Relaxed structures: F-43m ZnTe(110) on C2/m As2Te3(001)

6 cells of ZnTe(110) on 5 of As2Te3(001), with [1-14] along [1-50]; the film is strained by −1.7% and −4.6% in the plane and +2.4% along its normal. The learned potential PET-MAD placed the film on the substrate, for up to three pairs of terminations. DFT then relaxed up to 6 Å on each side of the interface, with the rest of the substrate held and the rest of the film rigid, and the same atoms of each slab alone.

The interface (60 As, 144 Te and 54 Zn atoms), relaxed in r2SCAN+rVV10:
258
Lattice="-10.0541 -7.3267 0 10.0541 -7.3267 0 0 0 64" pbc="T T F"
As -6.018 -7.676 7.309
As -1.996 -7.676 7.309
As 2.025 -7.676 7.309
As 6.047 -7.676 7.309
As 0.014 -0.349 7.309
Te 0.003 -12.551 8.156
Te -6.029 -5.224 8.156
Te -2.008 -5.224 8.156
Te 2.014 -5.224 8.156
Te 6.036 -5.224 8.156
Te -8.029 -8.746 8.746
Te -4.008 -8.746 8.746
Te 0.014 -8.746 8.746
Te 4.036 -8.746 8.746
Te 8.057 -8.746 8.746
As -8.047 -6.027 10.126
As -4.025 -6.027 10.126
As -0.003 -6.027 10.126
As 4.018 -6.027 10.126
As 8.04 -6.027 10.126
Te -2.01 -10.848 11.222
Te 2.012 -10.848 11.222
Te -4.021 -3.521 11.222
Te 0.001 -3.521 11.222
Te 4.022 -3.521 11.222
Te -0.002 -14.357 11.878
Te -6.034 -7.03 11.878
Te -2.012 -7.03 11.878
Te 2.009 -7.03 11.878
Te 6.031 -7.03 11.878
As 0 -11.829 12.974
As -6.032 -4.503 12.974
As -2.011 -4.503 12.974
As 2.011 -4.503 12.974
As 6.032 -4.503 12.974
Te -4.022 -9.211 14.434
Te 0 -9.211 14.434
Te 4.022 -9.211 14.434
Te -2.011 -1.884 14.434
Te 2.011 -1.884 14.434
Te -2.011 -12.734 14.906
Te 2.011 -12.734 14.906
Te -4.022 -5.407 14.906
Te 0 -5.407 14.906
Te 4.022 -5.407 14.906
As -2.011 -10.3 15.932
As 2.011 -10.3 15.932
As -4.022 -2.974 15.932
As 0 -2.974 15.932
As 4.022 -2.974 15.932
As 0 -14.109 17.186
As -6.032 -6.782 17.186
As -2.011 -6.782 17.186
As 2.011 -6.782 17.186
As 6.032 -6.782 17.186
Te -4.022 -11.675 18.212
Te 0 -11.675 18.212
Te 4.022 -11.675 18.212
Te -2.011 -4.349 18.212
Te 2.011 -4.349 18.212
Te -8.043 -7.872 18.684
Te -4.022 -7.872 18.684
Te 0 -7.872 18.684
Te 4.022 -7.872 18.684
Te 8.043 -7.872 18.684
As -2.011 -12.58 20.143
As 2.011 -12.58 20.143
As -4.022 -5.253 20.143
As 0 -5.253 20.143
As 4.022 -5.253 20.143
Te -6.032 -10.048 21.229
Te -2.011 -10.048 21.229
Te 2.011 -10.048 21.229
Te 6.032 -10.048 21.229
Te 0 -2.721 21.229
Te 0 -13.552 21.879
Te -6.032 -6.225 21.879
Te -2.011 -6.225 21.879
Te 2.011 -6.225 21.879
Te 6.032 -6.225 21.879
As -4.022 -11.02 22.964
As 0 -11.02 22.964
As 4.022 -11.02 22.964
As -2.011 -3.693 22.964
As 2.011 -3.693 22.964
Te -8.043 -8.401 24.424
Te -4.022 -8.401 24.424
Te 0 -8.401 24.424
Te 4.022 -8.401 24.424
Te 8.043 -8.401 24.424
Te -2.011 -11.924 24.895
Te 2.011 -11.924 24.895
Te -4.022 -4.597 24.895
Te 0 -4.597 24.895
Te 4.022 -4.597 24.895
As -6.033 -9.491 25.922
As -2.011 -9.491 25.922
As 2.011 -9.491 25.922
As 6.032 -9.491 25.922
As 0 -2.164 25.922
As 0 -13.299 27.176
As -6.032 -5.972 27.176
As -2.011 -5.972 27.176
As 2.011 -5.972 27.176
As 6.032 -5.972 27.176
Te -4.022 -10.866 28.202
Te 0 -10.866 28.202
Te 4.022 -10.866 28.202
Te -2.011 -3.539 28.202
Te 2.011 -3.539 28.202
Te -8.043 -7.062 28.674
Te -4.022 -7.062 28.674
Te 0 -7.062 28.674
Te 4.022 -7.062 28.674
Te 8.043 -7.062 28.674
As -2.011 -11.77 30.133
As 2.011 -11.77 30.133
As -4.022 -4.444 30.133
As 0 -4.443 30.133
As 4.022 -4.444 30.133
Te 6.022 -9.269 31.222
Te 0.001 -1.925 31.207
Te -6.019 -9.258 31.264
Te -2 -9.269 31.279
Te 1.996 -9.27 31.279
Te 0.009 -12.755 31.874
Te -6.012 -5.452 31.852
Te -2.014 -5.443 31.855
Te 1.991 -5.428 31.873
Te 6.027 -5.409 31.855
As -2.022 -2.951 32.942
As -4.02 -10.275 33.004
As 0 -10.3 33.031
As 4.045 -10.296 32.96
As 2.01 -2.941 32.981
Te 4.067 -7.555 34.109
Te 7.986 -7.535 34.084
Te -8.004 -7.546 34.256
Te -3.995 -7.602 34.502
Te -0.034 -7.588 34.477
Te 3.974 -3.777 34.904
Te -3.99 -3.703 34.929
Te -2.015 -11.172 34.978
Te 2.042 -11.084 34.965
Te -0.017 -3.675 34.967
As -0.088 -1.172 35.633
As 2.155 -8.596 35.709
As 6.049 -8.539 35.669
As -6.101 -8.657 35.822
As -2 -8.771 35.93
Te 7.786 -5.988 38.548
Te -2.357 -5.848 38.532
Te 4.319 -10.776 38.587
Te 4.456 -3.54 38.668
Te 1.146 -1.058 38.746
Te 0.925 -8.362 38.758
Zn -1.583 -8.187 39.182
Zn -4.773 -5.695 39.318
Zn 1.912 -10.623 39.381
Zn 8.734 -8.204 39.374
Zn 5.385 -5.807 39.37
Zn 2.039 -3.341 39.41
Zn -1.668 -12.264 40.883
Zn 5.027 -9.819 40.921
Zn -1.685 -4.933 40.895
Zn -5.004 -9.821 40.984
Zn 1.676 -7.351 41.031
Te 0.923 -12.207 41.121
Te -2.418 -9.753 41.055
Zn -8.29 -7.351 41.053
Te -5.708 -7.289 41.102
Te 4.277 -7.32 41.106
Te 0.911 -4.865 41.112
Te -2.426 -2.425 41.088
Te 4.313 -10.941 43.224
Te -2.374 -6.056 43.213
Te 7.656 -6.039 43.207
Te 4.29 -3.618 43.246
Zn 1.729 -10.991 43.29
Zn -1.644 -8.555 43.259
Te 0.943 -8.517 43.267
Zn -4.954 -6.092 43.3
Zn 5.074 -6.101 43.285
Zn 1.706 -3.659 43.29
Zn -1.655 -1.205 43.277
Te 0.937 -1.18 43.263
Zn -1.634 -12.22 45.463
Te 0.941 -12.183 45.463
Zn -4.986 -9.777 45.463
Zn 5.069 -9.777 45.463
Te -2.41 -9.741 45.463
Zn -8.337 -7.335 45.463
Te -5.762 -7.299 45.463
Zn 1.717 -7.335 45.463
Te 4.292 -7.299 45.463
Zn -1.634 -4.893 45.463
Te 0.941 -4.857 45.463
Te -2.41 -2.414 45.463
Zn 1.717 -10.998 47.665
Te 4.292 -10.962 47.665
Zn -1.634 -8.556 47.665
Te 0.941 -8.52 47.665
Zn -4.986 -6.114 47.665
Te -2.41 -6.078 47.665
Zn 5.069 -6.114 47.665
Te 7.644 -6.078 47.665
Zn 1.717 -3.672 47.665
Te 4.292 -3.636 47.665
Zn -1.634 -1.23 47.665
Te 0.941 -1.193 47.665
Zn -1.634 -12.22 49.867
Te 0.941 -12.183 49.867
Zn -4.986 -9.777 49.867
Zn 5.069 -9.777 49.867
Te -2.41 -9.741 49.867
Zn -8.337 -7.335 49.867
Te -5.762 -7.299 49.867
Zn 1.717 -7.335 49.867
Te 4.292 -7.299 49.867
Zn -1.634 -4.893 49.867
Te 0.941 -4.857 49.867
Te -2.41 -2.414 49.867
Zn 1.726 -10.979 52.028
Zn -1.625 -8.537 52.028
Zn -4.976 -6.094 52.028
Zn 5.078 -6.094 52.028
Zn 1.726 -3.652 52.028
Zn -1.625 -1.21 52.028
Te 4.308 -10.937 52.096
Te 0.957 -8.494 52.096
Te -2.395 -6.052 52.096
Te 7.659 -6.052 52.096
Te 4.308 -3.61 52.096
Te 0.957 -1.168 52.096
Te 0.945 -12.18 54.217
Te -2.406 -9.738 54.217
Te -5.758 -7.296 54.217
Te 4.296 -7.296 54.217
Te 0.945 -4.854 54.217
Te -2.406 -2.411 54.217
Zn -1.645 -12.238 54.372
Zn -4.996 -9.795 54.372
Zn 5.058 -9.795 54.372
Zn -8.348 -7.353 54.372
Zn 1.707 -7.353 54.372
Zn -1.645 -4.911 54.372
Zn 1.994 -10.584 55.923
Zn -1.357 -8.142 55.923
Zn 8.697 -8.142 55.923
Zn -4.708 -5.7 55.923
Zn 5.346 -5.7 55.923
Zn 1.994 -3.258 55.923
Te 4.405 -10.795 56.707
Te 1.053 -8.353 56.707
Te -2.298 -5.91 56.707
Te 7.756 -5.91 56.707
Te 4.405 -3.468 56.707
Te 1.053 -1.026 56.707

The strained slab of F-43m ZnTe(110) alone (54 Te and 54 Zn atoms), relaxed in r2SCAN+rVV10:
108
Lattice="-10.0541 -7.3267 0 10.0541 -7.3267 0 0 0 32" pbc="T T F"
Te 4.386 -10.798 6.958
Te 1.035 -8.356 6.958
Te -2.315 -5.913 6.959
Te 7.738 -5.913 6.959
Te 4.386 -3.471 6.958
Te 1.036 -1.028 6.959
Zn 1.975 -10.589 7.739
Zn -1.376 -8.147 7.74
Zn 8.678 -8.147 7.739
Zn -4.726 -5.704 7.74
Zn 5.327 -5.704 7.741
Zn 1.974 -3.262 7.74
Zn -1.655 -12.24 9.29
Zn -5.007 -9.798 9.289
Zn 5.048 -9.799 9.29
Zn -8.358 -7.356 9.29
Zn 1.697 -7.357 9.289
Zn -1.655 -4.915 9.29
Te 0.936 -12.183 9.449
Te -2.416 -9.741 9.45
Te -5.767 -7.299 9.45
Te 4.288 -7.299 9.45
Te 0.936 -4.857 9.45
Te -2.415 -2.415 9.45
Zn 1.722 -10.983 11.636
Te 4.305 -10.939 11.569
Zn -1.63 -8.54 11.636
Te 0.954 -8.497 11.57
Zn -4.981 -6.098 11.635
Te -2.398 -6.054 11.57
Zn 5.072 -6.098 11.635
Te 7.655 -6.056 11.569
Zn 1.721 -3.656 11.635
Te 4.304 -3.611 11.57
Zn -1.629 -1.214 11.636
Te 0.954 -1.17 11.57
Zn -1.639 -12.221 13.798
Te 0.937 -12.184 13.798
Zn -4.99 -9.778 13.798
Zn 5.064 -9.778 13.798
Te -2.415 -9.742 13.798
Zn -8.341 -7.336 13.798
Te -5.766 -7.3 13.798
Zn 1.713 -7.336 13.798
Te 4.288 -7.3 13.798
Zn -1.639 -4.894 13.798
Te 0.937 -4.858 13.798
Te -2.415 -2.416 13.798
Zn 1.713 -10.999 16
Te 4.288 -10.963 15.999
Zn -1.639 -8.557 16
Te 0.937 -8.521 15.999
Zn -4.99 -6.115 16
Te -2.415 -6.079 15.999
Zn 5.064 -6.115 16
Te 7.639 -6.079 15.999
Zn 1.713 -3.673 16
Te 4.288 -3.637 15.999
Zn -1.639 -1.231 16
Te 0.937 -1.194 15.999
Zn -1.639 -12.221 18.202
Te 0.937 -12.184 18.201
Zn -4.99 -9.778 18.202
Zn 5.064 -9.778 18.202
Te -2.415 -9.742 18.201
Zn -8.341 -7.336 18.202
Te -5.766 -7.3 18.201
Zn 1.713 -7.336 18.202
Te 4.288 -7.3 18.201
Zn -1.639 -4.894 18.202
Te 0.937 -4.858 18.201
Te -2.415 -2.416 18.201
Zn 1.722 -10.98 20.363
Te 4.304 -10.938 20.431
Zn -1.629 -8.538 20.363
Te 0.952 -8.495 20.431
Zn -4.981 -6.095 20.363
Te -2.399 -6.053 20.431
Zn 5.073 -6.095 20.363
Te 7.655 -6.053 20.431
Zn 1.722 -3.653 20.363
Te 4.304 -3.611 20.431
Zn -1.629 -1.211 20.363
Te 0.952 -1.169 20.431
Te 0.941 -12.181 22.552
Te -2.411 -9.739 22.552
Te -5.762 -7.297 22.552
Te 4.292 -7.297 22.552
Te 0.941 -4.855 22.552
Te -2.411 -2.412 22.552
Zn -1.649 -12.239 22.707
Zn -5.001 -9.796 22.707
Zn 5.053 -9.796 22.707
Zn -8.352 -7.354 22.707
Zn 1.702 -7.354 22.707
Zn -1.649 -4.912 22.707
Zn 1.99 -10.585 24.258
Zn -1.361 -8.143 24.258
Zn 8.693 -8.143 24.258
Zn -4.713 -5.701 24.258
Zn 5.341 -5.701 24.258
Zn 1.99 -3.259 24.258
Te 4.4 -10.796 25.042
Te 1.049 -8.354 25.042
Te -2.302 -5.911 25.042
Te 7.752 -5.911 25.042
Te 4.4 -3.469 25.042
Te 1.049 -1.027 25.042
